Relaxed point defects in LiAl5Te8 (P-42m)

Each is one defect in a periodic cell, named by the atoms that it adds and removes. Nearby atoms may have rearranged, and its site needn't be the most stable one. Unless it was free, the lattice is the bulk crystal's, which may come from another functional.

Te in place of one Li atom (Al20Li3Te33, charge +2, atomic moments summing to 0.6 μB), relaxed in r2SCAN:
56
Lattice="11.9118 0 0 0 11.9118 0 0 0 12.5447" pbc="T T T"
Li 5.938 0.006 0.002
Li 5.827 5.934 0.007
Li 11.89 5.962 0.007
Te 7.55 1.513 1.654
Te 1.693 1.607 1.693
Te 4.344 4.282 1.678
Te 10.385 4.347 1.651
Te 7.454 7.402 1.662
Te 1.577 7.474 1.681
Te 4.416 10.332 1.663
Te 10.241 10.109 1.852
Al 5.99 2.915 3.192
Al 0.015 2.965 3.211
Al 2.975 5.915 3.209
Al 8.951 5.896 3.178
Al 5.961 8.898 3.188
Al 3.029 11.859 3.233
Al 8.914 11.888 3.243
Al 0.068 8.834 3.293
Te 7.338 4.547 4.838
Te 4.585 1.366 4.878
Te 10.522 1.376 4.863
Te 1.385 4.549 4.884
Te 4.566 7.323 4.854
Te 10.505 7.276 4.896
Te 1.409 10.501 4.892
Te 7.322 10.491 4.882
Al 2.998 2.975 6.247
Al 8.919 2.974 6.232
Al 2.997 8.911 6.262
Al 8.932 8.914 6.253
Te 7.273 1.428 7.613
Te 10.459 4.618 7.635
Te 1.394 1.409 7.686
Te 4.546 4.561 7.686
Te 1.417 7.313 7.659
Te 7.337 7.379 7.696
Te 4.562 10.505 7.689
Te 10.51 10.509 7.694
Al 0.075 3.143 9.235
Al 8.807 11.902 9.233
Al 3.06 0.085 9.304
Al 5.926 2.989 9.346
Al 11.849 8.818 9.288
Al 2.99 5.964 9.362
Al 8.901 5.985 9.358
Al 5.978 8.966 9.373
Te 10.113 1.866 10.63
Te 1.702 10.194 10.791
Te 4.385 1.589 10.914
Te 1.565 4.422 10.894
Te 7.457 4.434 10.875
Te 10.323 7.514 10.91
Te 4.351 7.594 10.894
Te 7.524 10.394 10.894
Te 11.545 11.745 11.981

Te in place of one Al atom (Al19Li4Te33, charge +1), relaxed in r2SCAN:
56
Lattice="11.9118 0 0 0 11.9118 0 0 0 12.5447" pbc="T T T"
Te 10.116 4.481 1.258
Te 1.648 1.525 1.471
Te 7.466 7.566 1.599
Te 4.368 10.36 1.63
Te 7.553 1.481 1.681
Te 4.429 4.359 1.677
Te 1.587 7.414 1.698
Te 10.409 10.345 1.689
Te 11.829 3.053 3.058
Al 8.887 5.992 3.085
Al 5.999 2.935 3.175
Al 3.083 5.949 3.238
Al 0.044 8.888 3.178
Al 5.934 8.954 3.181
Al 8.9 11.809 3.227
Al 3.004 11.889 3.21
Te 7.388 4.551 4.805
Te 10.508 7.299 4.796
Te 4.572 1.385 4.851
Te 4.608 7.394 4.883
Te 1.391 10.516 4.852
Te 7.307 10.477 4.892
Te 10.386 1.182 5.038
Te 1.601 4.743 5.081
Al 8.919 8.872 6.245
Al 3.07 2.986 6.337
Al 8.887 2.964 6.309
Al 2.997 8.959 6.283
Te 1.441 1.416 7.692
Te 7.294 1.434 7.748
Te 10.491 4.547 7.687
Te 7.363 7.341 7.717
Te 1.4 7.393 7.689
Te 4.558 10.524 7.718
Te 10.461 10.485 7.676
Te 4.609 4.564 7.766
Al 11.907 2.98 9.341
Al 2.982 0.012 9.387
Al 2.976 5.982 9.365
Al 8.946 5.967 9.388
Al 5.948 8.929 9.378
Al 11.905 8.964 9.367
Al 8.891 11.908 9.354
Al 5.963 3.009 9.473
Te 10.317 1.577 10.848
Te 4.372 1.566 10.948
Te 1.543 4.411 10.853
Te 4.357 7.55 10.901
Te 10.334 7.57 10.887
Te 1.55 10.37 10.891
Te 7.5 10.357 10.886
Te 7.522 4.46 10.958
Li 0.049 6.049 12.439
Li 11.796 11.873 12.444
Li 5.957 -0.001 12.538
Li 5.887 5.991 12.538

Li in place of one Te atom (Al20Li5Te31, charge +1), relaxed in r2SCAN:
56
Lattice="11.9118 0 0 0 11.9118 0 0 0 12.5447" pbc="T T T"
Li 5.956 5.983 0.032
Li 5.897 11.798 0.137
Li 11.752 5.947 0.154
Te 7.502 1.506 1.679
Te 1.545 7.467 1.681
Te 7.514 7.498 1.704
Te 10.478 10.429 1.717
Te 10.593 4.086 1.781
Te 4.409 4.374 1.767
Te 4.103 10.575 1.801
Al 9.02 5.802 3.139
Al 5.821 9.008 3.148
Al 0.026 8.902 3.236
Al 8.935 11.89 3.225
Al 2.526 0.384 3.279
Al 0.404 2.512 3.263
Al 5.968 2.862 3.259
Al 2.89 5.927 3.262
Te 7.355 4.519 4.847
Te 4.519 7.35 4.845
Te 10.5 7.304 4.84
Te 7.314 10.499 4.846
Te 10.501 1.294 4.93
Te 4.456 1.381 4.902
Te 1.377 4.452 4.901
Te 1.287 10.503 4.955
Al 8.898 8.89 6.238
Al 8.943 2.952 6.26
Al 2.95 8.932 6.266
Al 3.014 3.017 6.367
Te 1.406 1.412 7.737
Te 7.333 1.4 7.685
Te 10.474 4.551 7.703
Te 1.389 7.342 7.703
Te 7.342 7.335 7.708
Te 4.552 10.468 7.694
Te 10.443 10.454 7.723
Te 4.565 4.588 7.776
Al 11.827 2.94 9.348
Al 2.942 11.836 9.331
Al 6.004 3 9.374
Al 2.982 6.011 9.394
Al 8.905 5.953 9.399
Al 5.942 8.901 9.392
Al 11.853 8.888 9.378
Al 8.868 11.864 9.375
Te 4.497 1.412 10.828
Te 10.259 1.574 10.895
Te 7.499 4.401 10.942
Te 1.375 4.52 10.853
Te 10.297 7.515 10.937
Te 1.555 10.293 10.874
Te 7.468 10.328 10.921
Te 4.372 7.528 10.956
Li 11.743 11.763 12.294
Li 3.003 3.048 12.406

Li in place of one Te atom (Al20Li5Te31, charge -1), relaxed in r2SCAN:
56
Lattice="11.9118 0 0 0 11.9118 0 0 0 12.5447" pbc="T T T"
Li 5.916 5.967 0.025
Li 11.776 6.011 0.09
Li 5.953 11.844 0.082
Li 0.252 0.177 0.318
Li 2.509 2.554 0.645
Te 4.477 10.233 1.638
Te 7.508 1.523 1.69
Te 4.365 4.368 1.72
Te 10.342 4.385 1.68
Te 1.543 7.475 1.693
Te 7.528 7.453 1.692
Te 10.447 10.431 1.685
Al 2.688 0.143 2.535
Al 0.262 2.748 2.837
Al 8.956 0.006 3.244
Al 5.931 2.875 3.249
Al 8.932 5.876 3.179
Al 0.008 8.921 3.229
Al 5.973 8.885 3.181
Al 2.901 5.932 3.28
Te 4.365 1.317 4.692
Te 10.534 1.419 4.828
Te 1.407 10.554 4.751
Te 1.336 4.525 4.873
Te 7.315 4.508 4.883
Te 4.535 7.337 4.885
Te 10.482 7.336 4.86
Te 7.344 10.498 4.872
Al 8.932 2.912 6.243
Al 2.963 2.956 6.198
Al 2.917 8.971 6.204
Al 8.934 8.934 6.273
Te 1.404 1.409 7.725
Te 7.343 1.391 7.744
Te 4.508 4.492 7.735
Te 10.469 4.515 7.716
Te 1.393 7.376 7.72
Te 7.35 7.361 7.71
Te 4.503 10.5 7.704
Te 10.507 10.513 7.705
Al 11.864 2.941 9.387
Al 5.937 2.967 9.41
Al 2.967 5.943 9.385
Al 8.912 5.945 9.384
Al 5.921 8.932 9.372
Al 11.895 8.949 9.394
Al 2.933 11.883 9.395
Al 8.941 11.895 9.404
Te 1.445 4.437 10.937
Te 7.48 4.404 10.918
Te 4.357 7.517 10.91
Te 10.307 7.537 10.896
Te 1.499 10.395 10.95
Te 7.474 10.355 10.889
Te 4.38 1.505 10.955
Te 10.383 1.518 10.971

Li in place of one Te atom (Al20Li5Te31, charge -3), loosely relaxed in r2SCAN:
56
Lattice="11.9118 0 0 0 11.9118 0 0 0 12.5447" pbc="T T T"
Te 7.61 1.552 1.627
Te 4.471 4.431 1.629
Te 1.59 7.548 1.649
Te 1.535 1.512 1.678
Te 10.385 4.434 1.663
Te 7.544 7.533 1.733
Te 4.448 10.392 1.7
Te 10.414 10.359 1.732
Al 8.981 0.021 3.218
Al 3.089 0.108 3.241
Al 5.964 2.917 3.173
Al 0.11 3.086 3.2
Al 2.973 5.921 3.174
Al 8.977 5.953 3.235
Al 0.072 8.94 3.236
Al 5.975 8.968 3.243
Te 1.47 4.578 4.841
Te 4.519 1.537 4.875
Te 10.542 1.498 4.88
Te 7.359 4.556 4.852
Te 4.56 7.367 4.858
Te 10.549 7.386 4.905
Te 1.485 10.548 4.905
Te 7.372 10.58 4.908
Al 8.948 8.968 6.29
Al 8.945 3.058 6.355
Al 3.059 8.958 6.361
Al 2.376 2.457 6.826
Li 0.587 0.596 7.056
Te 7.361 1.445 7.736
Te 4.332 4.338 7.673
Te 1.448 7.361 7.723
Te 7.37 7.391 7.704
Te 10.546 4.518 7.752
Te 10.495 10.514 7.815
Te 4.502 10.573 7.771
Al 2.534 0.423 9.092
Al 0.491 2.572 9.067
Al 8.962 5.909 9.308
Al 5.912 8.991 9.325
Al 5.847 2.998 9.39
Al 3.012 5.878 9.394
Al 8.916 0.094 9.484
Al 0.066 8.912 9.455
Te 4.355 1.498 10.84
Te 1.522 4.379 10.837
Te 7.468 4.426 10.849
Te 1.594 10.397 10.848
Te 10.42 1.619 10.863
Te 4.417 7.509 10.871
Te 10.337 7.491 10.89
Te 7.491 10.361 10.903
Li 5.944 0.048 12.521
Li 0.036 5.958 12.504
Li 5.987 6.01 12.533
Li 11.875 11.886 12.473

Li in place of one Te atom (Al20Li5Te31, charge -2, atomic moments summing to 0.3 μB), loosely relaxed in r2SCAN:
56
Lattice="11.9118 0 0 0 11.9118 0 0 0 12.5447" pbc="T T T"
Li 5.971 6.014 0.023
Li 11.838 6.075 0.058
Li 6.082 11.853 0.066
Te 1.543 1.531 1.627
Te 7.603 1.568 1.626
Te 4.459 4.431 1.631
Te 10.333 4.415 1.614
Te 1.601 7.564 1.621
Te 4.436 10.326 1.61
Te 7.542 7.532 1.691
Te 10.414 10.387 1.673
Al 3.159 0.13 3.13
Al 0.143 3.15 3.133
Al 8.95 0.006 3.175
Al 5.905 2.871 3.168
Al 2.903 5.878 3.169
Al 8.947 5.937 3.193
Al 0.043 8.929 3.168
Al 5.954 8.949 3.194
Te 4.522 1.474 4.839
Te 10.495 1.566 4.785
Te 1.472 4.529 4.845
Te 7.324 4.544 4.826
Te 4.544 7.339 4.819
Te 10.558 7.359 4.847
Te 1.562 10.497 4.79
Te 7.344 10.579 4.869
Al 8.947 8.955 6.196
Al 8.919 3.073 6.318
Al 3.072 8.922 6.324
Li 0.382 0.396 6.513
Te 7.346 1.477 7.718
Te 10.513 4.639 7.697
Te 1.469 7.347 7.721
Te 7.391 7.384 7.676
Te 4.636 10.513 7.711
Te 10.511 10.516 7.737
Al 2.124 2.127 7.843
Te 4.107 4.105 7.776
Al 3.037 0.212 9.272
Al 0.203 3.03 9.272
Al 8.959 5.988 9.35
Al 8.946 0.125 9.382
Al 5.985 8.949 9.353
Al 0.112 8.952 9.388
Al 5.884 3.014 9.454
Al 3.008 5.886 9.458
Te 10.425 1.668 10.822
Te 7.578 10.379 10.84
Te 1.614 10.479 10.817
Te 7.5 4.483 10.879
Te 4.433 7.544 10.895
Te 10.37 7.586 10.86
Te 1.487 4.539 11.047
Te 4.541 1.495 11.057
Li 0.003 0.044 12.465

Li in place of one Al atom (Al19Li5Te32, charge -2), relaxed in r2SCAN:
56
Lattice="11.9118 0 0 0 11.9118 0 0 0 12.5447" pbc="T T T"
Li 5.956 5.989 0.003
Li 11.876 11.908 0.002
Te 1.548 1.516 1.638
Te 7.547 1.521 1.623
Te 4.438 4.401 1.64
Te 10.344 4.391 1.611
Te 1.561 7.515 1.61
Te 4.426 10.319 1.624
Te 7.528 7.503 1.685
Te 10.362 10.333 1.683
Al 3.066 0.031 3.164
Al 5.924 2.882 3.165
Al 0.058 3.041 3.156
Al 2.909 5.888 3.156
Al 8.949 5.919 3.182
Al 0.036 8.914 3.181
Al 5.953 8.928 3.19
Al 8.938 11.907 3.19
Te 4.571 1.379 4.799
Te 10.524 1.427 4.819
Te 7.347 4.521 4.828
Te 1.369 4.579 4.795
Te 4.521 7.341 4.817
Te 1.429 10.517 4.83
Te 10.52 7.345 4.854
Te 7.343 10.522 4.872
Li 2.964 2.982 6.281
Al 8.934 2.97 6.264
Al 2.981 8.929 6.265
Al 8.935 8.929 6.255
Te 1.378 1.368 7.739
Te 7.348 1.439 7.721
Te 10.518 4.512 7.71
Te 4.582 4.574 7.74
Te 1.439 7.344 7.709
Te 7.362 7.359 7.68
Te 4.514 10.518 7.718
Te 10.505 10.502 7.68
Al 2.892 0.04 9.385
Al 8.937 0.02 9.356
Al 0.042 2.893 9.375
Al 5.911 3.062 9.385
Al 3.06 5.911 9.375
Al 8.932 5.935 9.351
Al 0.019 8.932 9.351
Al 5.931 8.928 9.355
Te 7.502 10.361 10.848
Te 4.4 1.552 10.896
Te 10.314 1.563 10.925
Te 1.527 4.426 10.882
Te 7.53 4.424 10.923
Te 10.337 7.529 10.855
Te 4.389 7.551 10.927
Te 1.529 10.334 10.924
Li 11.883 5.978 12.527
Li 5.953 11.909 12.531

Al in place of one Te atom (Al21Li4Te31, charge +1), relaxed in r2SCAN:
56
Lattice="11.9118 0 0 0 11.9118 0 0 0 12.5447" pbc="T T T"
Li 5.984 0.069 0.006
Li 0.019 6.012 0.011
Li 5.975 6.007 0.075
Te 4.358 4.325 1.637
Te 10.312 4.476 1.601
Te 7.678 7.63 1.616
Te 4.542 10.257 1.573
Te 7.563 1.581 1.677
Te 1.609 7.528 1.664
Te 10.867 10.849 1.885
Al 0.899 0.861 2.244
Al 11.787 3.031 3.13
Al 3.078 11.742 3.071
Al 5.963 2.981 3.187
Al 3.002 5.929 3.183
Al 8.96 6.002 3.166
Al 6.053 8.92 3.163
Al 8.925 0.152 3.326
Al 0.182 8.903 3.309
Te 4.534 1.376 4.785
Te 1.383 4.547 4.812
Te 7.33 4.636 4.829
Te 4.629 7.333 4.82
Te 10.531 7.389 4.852
Te 7.384 10.526 4.862
Te 10.449 1.544 4.992
Te 1.547 10.467 4.963
Al 2.965 2.96 6.229
Al 8.861 3.114 6.348
Al 3.116 8.877 6.341
Al 8.964 8.961 6.292
Te 1.41 1.412 7.699
Te 7.286 1.476 7.669
Te 4.531 4.542 7.684
Te 1.479 7.311 7.682
Te 7.383 7.391 7.718
Te 10.53 10.536 7.679
Te 10.504 4.603 7.765
Te 4.598 10.515 7.775
Al 8.903 0.107 9.277
Al 0.101 8.925 9.286
Al 2.961 0.022 9.397
Al 0.002 2.967 9.39
Al 5.921 3.016 9.4
Al 3.005 5.929 9.411
Al 8.922 6.006 9.417
Al 5.991 8.93 9.427
Te 10.344 1.526 10.897
Te 4.373 1.582 10.923
Te 1.533 4.401 10.919
Te 7.493 4.44 10.908
Te 4.398 7.529 10.929
Te 10.432 7.584 10.875
Te 1.491 10.395 10.9
Te 7.552 10.463 10.874
Li 10.606 10.647 11.565

Al in place of one Te atom (Al21Li4Te31, charge -3), loosely relaxed in r2SCAN:
56
Lattice="11.9118 0 0 0 11.9118 0 0 0 12.5447" pbc="T T T"
Te 7.516 1.538 1.599
Te 4.461 4.416 1.637
Te 1.569 7.441 1.592
Te 1.547 1.535 1.692
Te 10.382 4.408 1.686
Te 7.52 7.518 1.712
Te 4.399 10.39 1.709
Te 10.396 10.35 1.663
Al 8.935 0.008 3.147
Al 5.951 2.929 3.181
Al 0.067 3.028 3.236
Al 2.961 5.899 3.175
Al 8.959 5.948 3.222
Al 0.077 8.911 3.154
Al 5.947 8.953 3.222
Al 3.028 0.079 3.27
Te 10.485 1.411 4.826
Te 4.508 7.381 4.843
Te 4.522 1.515 4.894
Te 7.358 4.542 4.851
Te 1.457 4.556 4.878
Te 10.53 7.383 4.859
Te 1.386 10.532 4.875
Te 7.355 10.551 4.865
Al 8.964 3.014 6.316
Al 8.919 8.939 6.28
Al 3.002 8.991 6.334
Al 2.656 2.71 6.724
Al 0.97 0.945 7.236
Te 7.368 1.455 7.729
Te 4.497 4.527 7.698
Te 10.55 4.515 7.714
Te 1.436 7.395 7.738
Te 7.349 7.374 7.695
Te 10.48 10.512 7.702
Te 4.508 10.569 7.739
Al 2.601 0.403 9.109
Al 0.407 2.603 9.074
Al 8.981 5.933 9.293
Al 5.926 9.002 9.317
Al 8.969 0.083 9.42
Al 5.904 3.037 9.397
Al 3.017 5.94 9.413
Al 0.048 9.001 9.413
Te 4.381 1.551 10.829
Te 1.525 4.411 10.824
Te 10.42 1.634 10.857
Te 7.523 4.453 10.868
Te 10.347 7.535 10.85
Te 4.424 7.565 10.896
Te 1.599 10.445 10.856
Te 7.508 10.389 10.863
Li 5.895 0.024 12.484
Li 11.882 0.009 12.484
Li 11.885 5.927 12.46
Li 5.976 6.006 12.52

Al in place of one Te atom (Al21Li4Te31, charge -2, atomic moments summing to 0.3 μB), relaxed in r2SCAN:
56
Lattice="11.9118 0 0 0 11.9118 0 0 0 12.5447" pbc="T T T"
Te 7.57 1.548 1.609
Te 4.457 4.421 1.605
Te 1.578 7.52 1.625
Te 1.559 1.544 1.669
Te 10.384 4.436 1.662
Te 7.535 7.529 1.692
Te 4.435 10.383 1.684
Te 10.412 10.373 1.695
Al 6.001 2.976 3.128
Al 3.005 5.956 3.133
Al 8.977 0.032 3.188
Al 3.033 0.052 3.218
Al 0.051 3.031 3.188
Al 8.981 5.984 3.209
Al 0.085 8.965 3.204
Al 5.986 8.969 3.213
Te 4.601 1.476 4.81
Te 1.439 4.617 4.803
Te 7.371 4.567 4.829
Te 4.537 7.391 4.833
Te 10.535 1.452 4.866
Te 10.542 7.406 4.874
Te 1.425 10.588 4.919
Te 7.383 10.562 4.877
Al 2.78 2.812 6.318
Al 8.937 3.015 6.303
Al 2.999 8.965 6.318
Al 8.956 8.975 6.307
Al 1.263 1.235 7.552
Te 4.477 4.506 7.638
Te 7.361 1.42 7.706
Te 10.486 4.565 7.711
Te 1.402 7.381 7.707
Te 7.36 7.375 7.676
Te 4.56 10.497 7.736
Te 10.521 10.549 7.751
Al 2.724 0.034 9.225
Al 0.058 2.743 9.206
Al 5.843 2.97 9.342
Al 8.906 5.927 9.326
Al 5.935 8.925 9.344
Al 8.921 0.045 9.436
Al 2.957 5.888 9.355
Al 11.911 8.934 9.426
Te 4.325 1.5 10.82
Te 1.472 4.38 10.816
Te 7.428 4.411 10.833
Te 4.382 7.488 10.858
Te 10.294 7.499 10.878
Te 7.477 10.351 10.884
Te 10.28 1.613 10.961
Te 1.554 10.29 10.958
Li 11.887 0.018 12.496
Li 5.917 0.051 12.495
Li 0.01 5.969 12.486
Li 5.971 6.01 12.518

Al in place of one Li atom (Al41Li7Te64, charge +2), relaxed in r2SCAN:
112
Lattice="-11.9118 -11.9118 0 11.9118 -11.9118 0 0 -11.9118 12.5447" pbc="T T T"
Li -0.003 -17.831 0.002
Li -5.911 -11.924 0
Li -0.004 -11.923 0
Li 5.906 -11.922 0.001
Li -5.957 -5.964 0.004
Li -0.002 -6.014 -0.001
Al 0 -0.004 0.002
Te 1.548 -22.27 1.54
Te 10.347 -13.474 1.525
Te -1.6 -19.392 1.614
Te -4.407 -16.312 1.649
Te -7.485 -13.503 1.616
Te 7.465 -10.328 1.618
Te 4.385 -7.522 1.644
Te 1.577 -4.442 1.619
Te 4.386 -19.429 1.671
Te 1.543 -16.3 1.668
Te 7.507 -16.306 1.675
Te -1.569 -13.472 1.651
Te 4.374 -13.469 1.662
Te -4.397 -10.359 1.665
Te 1.544 -10.358 1.655
Te -1.568 -7.529 1.658
Al -3.017 -23.75 3.134
Al -0.079 -20.806 3.138
Al -11.845 -14.929 3.137
Al -8.894 -11.983 3.141
Al -5.986 -20.835 3.187
Al 5.973 -20.842 3.176
Al -8.925 -17.892 3.188
Al 8.93 -17.886 3.174
Al -2.994 -17.844 3.188
Al 2.977 -17.841 3.178
Al -5.938 -14.903 3.189
Al -0.015 -14.878 3.182
Al 5.927 -14.888 3.177
Al -2.971 -11.916 3.179
Al 2.963 -11.902 3.18
Al -0.001 -8.942 3.178
Te 1.401 -25.226 4.807
Te -1.392 -22.433 4.811
Te 4.522 -22.43 4.809
Te -4.551 -19.277 4.848
Te 1.397 -19.308 4.803
Te 10.52 -16.433 4.806
Te 7.398 -13.307 4.801
Te 7.368 -19.278 4.876
Te -7.358 -16.469 4.852
Te -1.393 -16.469 4.867
Te 4.547 -16.456 4.884
Te -4.552 -13.309 4.861
Te 1.386 -13.299 4.86
Te -1.387 -10.526 4.862
Te 4.554 -10.522 4.867
Te 1.394 -7.363 4.862
Al -2.954 -26.78 6.269
Al 2.957 -20.868 6.272
Al -8.93 -20.845 6.275
Al -2.98 -20.846 6.274
Al -8.927 -14.897 6.276
Al -2.982 -14.897 6.273
Al 2.956 -14.865 6.279
Al -2.955 -8.954 6.275
Te 1.393 -28.381 7.679
Te -1.385 -25.211 7.687
Te 4.554 -25.218 7.685
Te -4.556 -22.435 7.678
Te 1.387 -22.44 7.681
Te 7.389 -22.428 7.734
Te -7.359 -19.273 7.699
Te -1.393 -19.272 7.684
Te 4.547 -19.276 7.667
Te 10.517 -19.305 7.743
Te -4.556 -16.47 7.692
Te 7.364 -16.459 7.661
Te 1.393 -16.434 7.736
Te -1.397 -13.309 7.737
Te 4.517 -13.303 7.745
Te 1.392 -10.519 7.736
Al 0.018 -26.787 9.363
Al -2.963 -23.812 9.364
Al 2.972 -23.825 9.365
Al -8.891 -23.746 9.41
Al 0.003 -20.852 9.364
Al -11.83 -20.8 9.408
Al -5.924 -20.831 9.358
Al 5.942 -20.838 9.368
Al -2.986 -17.888 9.357
Al 2.984 -17.884 9.368
Al -8.917 -17.84 9.358
Al 8.938 -17.837 9.367
Al -5.97 -14.899 9.357
Al -0.063 -14.926 9.405
Al 5.987 -14.884 9.367
Al -3.015 -11.978 9.402
Te 1.6 -31.298 10.934
Te -1.541 -28.208 10.878
Te 4.409 -28.219 10.896
Te -4.373 -25.378 10.884
Te 1.568 -25.378 10.895
Te 7.487 -25.408 10.929
Te -1.544 -22.267 10.888
Te 4.398 -22.267 10.878
Te -7.462 -22.236 10.928
Te -4.385 -19.427 10.902
Te 1.567 -19.436 10.884
Te 7.528 -19.424 10.873
Te -1.574 -16.349 10.923
Te 4.407 -16.303 10.868
Te 10.367 -22.268 11.005
Te 1.566 -13.468 11.018
Li 5.952 -17.878 12.541
